Relaxed point defects in V2Mo2C3 (C2/m)

Each is one defect in a periodic cell, named by the atoms that it adds and removes. Nearby atoms may have rearranged, and its site needn't be the most stable one. Unless it was free, the lattice is the bulk crystal's, which may come from another functional.

Ta in place of one V atom (C30Mo20TaV19), relaxed in r2SCAN:
70
Lattice="-9.7549 0 -0.0154 -4.0446 7.4287 -5.1137 -4.0446 -7.4287 -5.1137" pbc="T T T"
Ta -14.267 0.002 -9.588
C -15.655 -1.53 -8.988
C -10.71 0.002 -9.004
C -15.655 1.534 -8.988
Mo -11.997 -1.486 -8.344
Mo -7.187 0.002 -8.325
Mo -11.997 1.489 -8.344
Mo -14.737 -4.452 -7.017
Mo -9.86 -2.967 -7.009
Mo -14.742 -1.484 -7.003
Mo -9.856 0.002 -7.01
Mo -14.742 1.488 -7.002
Mo -9.86 2.971 -7.009
Mo -14.737 4.456 -7.017
C -11.161 -4.446 -6.356
C -11.158 -1.481 -6.355
C -11.158 1.485 -6.355
C -11.161 4.45 -6.356
C -6.282 -2.968 -6.348
C -6.285 0.002 -6.341
C -6.282 2.972 -6.348
V -12.47 -5.929 -5.698
V -7.571 -4.444 -5.682
V -12.458 -2.966 -5.696
V -7.581 -1.484 -5.682
V -12.454 0.002 -5.689
V -7.581 1.488 -5.682
V -12.458 2.97 -5.696
V -7.571 4.448 -5.683
V -12.47 5.933 -5.698
C -8.879 -5.894 -5.149
C -4.045 -4.447 -5.115
C -8.917 -2.964 -5.12
C -13.796 -1.479 -5.126
C -8.922 0.002 -5.12
C -13.796 1.483 -5.126
C -8.917 2.969 -5.12
C -4.045 4.451 -5.115
C -8.879 5.898 -5.149
V -5.377 -5.939 -4.551
V -10.263 -4.426 -4.557
V -10.261 -1.482 -4.558
V -10.261 1.486 -4.558
V -10.263 4.43 -4.556
V -5.377 5.943 -4.551
V -5.38 -2.97 -4.546
V -5.382 0.002 -4.548
V -5.38 2.974 -4.546
C -6.669 -4.447 -3.887
C -11.561 -2.964 -3.894
C -6.681 -1.485 -3.886
C -11.554 0.002 -3.895
C -6.681 1.489 -3.886
C -11.561 2.968 -3.894
C -6.669 4.451 -3.887
Mo -3.123 -4.437 -3.215
Mo -7.974 -2.969 -3.229
Mo -3.1 -1.482 -3.228
Mo -7.977 0.002 -3.232
Mo -3.099 1.486 -3.228
Mo -7.974 2.973 -3.229
Mo -3.123 4.441 -3.215
Mo -5.813 -1.497 -1.911
Mo -10.687 0.002 -1.906
Mo -5.813 1.501 -1.911
C -7.12 0.002 -1.265
C -2.226 -1.486 -1.239
C -2.226 1.491 -1.239
V -3.499 0.002 -0.587
C -9.754 0.002 -0.019

Ta in place of one Mo atom (C30Mo19TaV20), relaxed in r2SCAN:
70
Lattice="-9.7549 0 -0.0154 -4.0446 7.4287 -5.1137 -4.0446 -7.4287 -5.1137" pbc="T T T"
V -14.303 0 -9.678
C -15.6 -1.483 -9.008
C -10.734 0 -9.002
C -15.6 1.483 -9.008
Mo -12.027 -1.49 -8.346
Ta -7.187 0 -8.312
Mo -12.027 1.49 -8.346
Mo -14.739 -4.462 -7.021
Mo -9.861 -2.976 -7.007
Mo -14.724 -1.5 -7.015
Mo -9.881 0 -7.002
Mo -14.724 1.5 -7.015
Mo -9.861 2.976 -7.007
Mo -14.739 4.462 -7.021
C -11.158 -4.455 -6.354
C -11.162 -1.493 -6.356
C -11.162 1.493 -6.356
C -11.158 4.455 -6.354
C -6.281 -2.975 -6.348
C -6.258 0 -6.339
C -6.281 2.975 -6.348
V -12.459 -5.938 -5.705
V -7.585 -4.456 -5.686
V -12.461 -2.971 -5.692
V -7.577 -1.486 -5.678
V -12.457 0 -5.698
V -7.577 1.486 -5.678
V -12.461 2.971 -5.692
V -7.585 4.456 -5.686
V -12.459 5.938 -5.705
C -8.923 -5.94 -5.121
C -4.047 -4.456 -5.114
C -8.918 -2.969 -5.122
C -4.042 -1.487 -5.11
C -8.926 0 -5.12
C -4.042 1.487 -5.11
C -8.918 2.969 -5.122
C -4.047 4.456 -5.114
C -8.923 5.94 -5.121
V -5.39 -5.943 -4.562
V -10.266 -4.459 -4.55
V -10.26 -1.487 -4.557
V -10.26 1.487 -4.557
V -10.266 4.459 -4.55
V -5.39 5.943 -4.562
V -5.384 -2.975 -4.55
V -5.379 0 -4.545
V -5.384 2.975 -4.55
C -6.684 -4.456 -3.886
C -11.563 -2.969 -3.893
C -6.678 -1.486 -3.882
C -11.561 0 -3.903
C -6.678 1.486 -3.882
C -11.563 2.969 -3.893
C -6.684 4.456 -3.886
Mo -3.108 -4.452 -3.221
Mo -7.982 -2.97 -3.231
Mo -3.106 -1.478 -3.225
Mo -7.981 0 -3.231
Mo -3.106 1.478 -3.225
Mo -7.982 2.97 -3.231
Mo -3.108 4.452 -3.221
Mo -5.817 -1.487 -1.898
Mo -10.697 0 -1.913
Mo -5.817 1.487 -1.898
C -2.243 -1.484 -1.239
C -7.113 0 -1.249
C -2.243 1.484 -1.239
V -3.541 0 -0.574
C -9.757 0 -0.039

Ta in place of one C atom (C29Mo20TaV20), relaxed in r2SCAN:
70
Lattice="-9.7549 0 -0.0154 -4.0446 7.4287 -5.1137 -4.0446 -7.4287 -5.1137" pbc="T T T"
C -8.091 0 -10.186
V -14.333 0 -9.682
C -15.635 -1.478 -9.014
C -10.738 0 -9.028
C -15.635 1.478 -9.014
Mo -12.038 -1.497 -8.371
Mo -12.038 1.497 -8.371
Mo -7.174 0 -8.316
Mo -14.579 -1.706 -7.251
Mo -14.579 1.706 -7.251
Mo -9.919 -2.976 -7.068
Mo -9.919 2.976 -7.068
Mo -14.714 -4.46 -7.03
Mo -9.878 0 -7.048
Mo -14.714 4.46 -7.03
C -11.236 -4.427 -6.368
C -6.307 -2.989 -6.399
C -11.187 -1.484 -6.385
C -11.187 1.484 -6.385
C -6.307 2.989 -6.399
C -11.236 4.427 -6.368
V -7.766 -1.634 -5.774
V -7.766 1.634 -5.774
V -12.489 -5.933 -5.694
V -7.598 -4.466 -5.691
V -12.503 -2.956 -5.709
V -12.496 0 -5.689
V -12.503 2.956 -5.709
V -7.598 4.466 -5.691
V -12.489 5.933 -5.694
Ta -5.784 0 -5.637
C -8.941 0 -5.181
C -8.938 -5.952 -5.136
C -4.067 -4.441 -5.117
C -8.961 -3.009 -5.138
C -4.1 -1.417 -5.106
C -4.1 1.417 -5.106
C -8.961 3.009 -5.138
C -4.067 4.441 -5.117
C -8.938 5.952 -5.136
V -5.393 -5.93 -4.552
V -10.28 -4.422 -4.575
V -5.417 -2.921 -4.62
V -10.265 -1.49 -4.6
V -10.265 1.49 -4.6
V -5.417 2.921 -4.62
V -10.28 4.422 -4.575
V -5.393 5.93 -4.552
C -6.654 -1.426 -3.987
C -6.654 1.426 -3.987
C -6.702 -4.435 -3.913
C -11.539 -2.988 -3.93
C -11.497 0 -3.898
C -11.539 2.988 -3.93
C -6.702 4.435 -3.913
V -4.936 0 -3.531
Mo -7.98 -2.943 -3.25
Mo -7.97 0 -3.31
Mo -7.98 2.943 -3.25
Mo -3.121 -4.457 -3.235
Mo -2.99 -1.5 -3.188
Mo -2.99 1.5 -3.188
Mo -3.121 4.457 -3.235
Mo -10.668 0 -1.901
Mo -5.878 -1.505 -1.83
Mo -5.878 1.505 -1.83
C -2.227 -1.49 -1.229
C -7.181 0 -1.242
C -2.227 1.49 -1.229
V -3.548 0 -0.602
